Relaxed point defects in Ti3SiC2 (P63/mmc)

Each is one defect in a periodic cell, named by the atoms that it adds and removes. Nearby atoms may have rearranged, and its site needn't be the most stable one. Unless it was free, the lattice is the bulk crystal's, which may come from another functional.

P in place of one C atom (C35PSi18Ti54), relaxed in r2SCAN:
108
Lattice="-9.2022 0 0 4.6011 -7.9694 0 0 0 17.6797" pbc="T T T"
Ti -1.537 -7.968 0.007
Ti 1.537 -7.968 0.007
Ti 0 -5.313 0.012
Ti -4.601 -2.66 0.007
Ti -1.533 -2.657 0.012
Ti 1.533 -2.657 0.012
C -3.069 -7.083 1.277
C 0 -7.083 1.286
C 3.069 -7.083 1.277
C -4.601 -4.429 1.277
C -1.535 -4.428 1.284
C 1.535 -4.428 1.284
C -6.135 -1.771 1.286
C -3.067 -1.771 1.286
C 0 -1.769 1.284
Ti -4.601 -6.198 2.38
Ti -1.537 -6.198 2.388
Ti 1.537 -6.198 2.388
Ti -6.134 -3.545 2.388
Ti -3.069 -3.545 2.388
Ti 0 -3.542 2.393
Ti -7.67 -0.883 2.388
Ti -4.601 -0.885 2.388
Ti -1.532 -0.883 2.388
Si -4.601 -7.954 4.412
Si -6.121 -5.321 4.412
Si -3.081 -5.321 4.412
Si 0 -5.319 4.41
Si -7.664 -2.654 4.41
Si -4.601 -2.654 4.41
Si -1.539 -2.654 4.41
Si -6.133 -0.001 4.41
Si -3.07 -0.001 4.41
Ti -4.601 -6.198 6.45
Ti -1.53 -6.205 6.427
Ti 1.53 -6.205 6.427
Ti -6.131 -3.536 6.427
Ti -3.071 -3.536 6.427
Ti 0 -3.542 6.417
Ti -7.661 -0.886 6.427
Ti -4.601 -0.885 6.438
Ti -1.541 -0.886 6.427
C -3.058 -7.089 7.541
C 0 -7.086 7.545
C 3.058 -7.089 7.541
C -4.601 -4.417 7.541
C -1.523 -4.421 7.532
C 1.523 -4.421 7.532
C -6.133 -1.77 7.545
C -3.069 -1.77 7.545
C 0 -1.784 7.532
Ti -2.987 -5.267 8.788
Ti 0 -5.316 8.826
Ti 2.987 -5.267 8.788
Ti -7.666 -2.655 8.826
Ti -1.537 -2.655 8.826
Ti -4.601 -2.648 8.828
Ti 0 -0.092 8.788
Ti -6.127 -0.004 8.828
Ti -3.075 -0.004 8.828
C -1.516 -6.199 10.118
C 1.516 -6.199 10.118
C -6.143 -3.526 10.118
C -3.059 -3.526 10.118
C 0 -3.542 10.105
C -7.659 -0.901 10.118
C -4.601 -0.885 10.099
C -1.543 -0.901 10.118
P -4.601 -6.198 10.183
Ti 0 -7.084 11.219
Ti -1.522 -4.42 11.221
Ti 1.522 -4.42 11.221
Ti -6.134 -1.771 11.219
Ti -3.068 -1.771 11.219
Ti 0 -1.785 11.221
Ti -2.928 -7.164 11.354
Ti 2.928 -7.164 11.354
Ti -4.601 -4.266 11.354
Si -3.005 -5.277 13.279
Si 0 -5.281 13.268
Si 3.005 -5.277 13.279
Si -1.506 -2.672 13.268
Si 1.506 -2.672 13.268
Si -4.601 -2.511 13.288
Si -6.009 -0.073 13.288
Si -3.194 -0.073 13.288
Si 0 -0.072 13.279
Ti -3.057 -7.09 15.268
Ti 0 -7.082 15.319
Ti 3.057 -7.09 15.268
Ti -4.601 -4.416 15.268
Ti -1.528 -4.424 15.313
Ti 1.528 -4.424 15.313
Ti -6.136 -1.772 15.319
Ti -3.066 -1.772 15.319
Ti 0 -1.778 15.313
C -4.601 -6.198 16.371
C -1.537 -6.2 16.406
C 1.537 -6.2 16.406
C -6.132 -3.544 16.406
C -3.07 -3.544 16.406
C 0 -3.542 16.423
C -7.669 -0.882 16.406
C -4.601 -0.885 16.425
C -1.533 -0.882 16.406
Ti -4.601 -7.964 17.673
Ti -6.13 -5.315 17.673
Ti -3.072 -5.315 17.673
